Relaxed point defects in C5Yb2HfTa2 (P2/m)

Each is one defect in a periodic cell, named by the atoms that it adds and removes. Nearby atoms may have rearranged, and its site needn't be the most stable one. Unless it was free, the lattice is the bulk crystal's, which may come from another functional.

One interstitial He atom (C40HeHf8Ta16Yb16, net moment 0.8 μB), relaxed in r2SCAN with the lattice free:
81
Lattice="0 -6.5794 0 -11.2037 6.5794 -0.0203 -24.3304 16.4486 -14.081" pbc="T T T"
C -25.025 13.167 -14.068
C -25.025 16.44 -14.068
C -30.582 16.46 -14.072
C -30.582 19.726 -14.072
Yb -21.504 9.849 -12.375
Yb -27.105 13.164 -12.418
Yb -21.504 13.18 -12.375
Yb -27.105 16.444 -12.418
Yb -24.298 11.514 -12.3
Yb -29.891 14.804 -12.31
Yb -24.28 14.804 -12.303
Yb -29.869 18.093 -12.308
C -26.237 11.514 -10.951
C -26.232 14.804 -10.95
C -20.628 8.224 -10.924
C -20.627 11.514 -10.945
C -23.311 9.87 -10.834
C -28.908 13.16 -10.844
C -23.311 13.158 -10.834
C -28.908 16.447 -10.844
Ta -16.824 4.935 -9.666
Ta -22.431 8.224 -9.665
Ta -16.825 8.224 -9.667
Ta -22.433 11.514 -9.679
Hf -19.643 6.578 -9.622
Hf -25.248 9.868 -9.635
Hf -19.643 9.87 -9.622
Hf -25.248 13.16 -9.635
C -15.914 6.579 -8.299
C -18.691 8.224 -8.299
C -21.516 9.871 -8.307
C -15.914 9.869 -8.299
C -24.295 11.514 -8.31
C -18.691 11.514 -8.299
C -21.516 13.157 -8.307
C -24.297 14.804 -8.31
Ta -20.568 8.224 -7.051
Ta -20.578 11.514 -7.061
Ta -12.172 3.29 -7.042
Ta -14.971 4.935 -7.046
Ta -17.771 6.58 -7.049
Ta -12.172 6.579 -7.042
Ta -14.972 8.224 -7.045
Ta -17.771 9.869 -7.049
C -11.251 1.645 -5.792
C -14.028 3.29 -5.793
C -16.85 4.935 -5.801
C -11.251 4.935 -5.793
C -19.63 6.581 -5.805
C -14.028 6.58 -5.793
C -16.851 8.224 -5.802
C -19.63 9.867 -5.805
Hf -10.3 3.289 -4.47
Hf -15.898 6.579 -4.476
Hf -10.3 6.58 -4.47
Hf -15.898 9.87 -4.476
Ta -13.118 4.935 -4.424
Ta -18.713 8.224 -4.433
Ta -13.119 8.224 -4.425
Ta -18.715 11.514 -4.447
C -6.632 0.001 -3.258
C -12.239 3.291 -3.267
C -6.632 3.289 -3.258
C -12.239 6.578 -3.267
C -14.914 4.935 -3.161
C -9.314 4.935 -3.168
C -14.909 8.224 -3.161
C -9.315 1.645 -3.146
Yb -5.662 -1.645 -1.788
Yb -11.277 1.645 -1.803
Yb -5.645 1.645 -1.791
Yb -11.256 4.935 -1.801
Yb -8.439 -0.021 -1.716
Yb -14.041 3.294 -1.693
Yb -8.439 3.311 -1.716
Yb -14.041 6.575 -1.693
C -4.917 -3.282 -0.023
C -10.564 0.012 -0.039
C -4.917 -0.008 -0.023
He -8.408 1.645 -0.016
C -10.564 3.278 -0.039
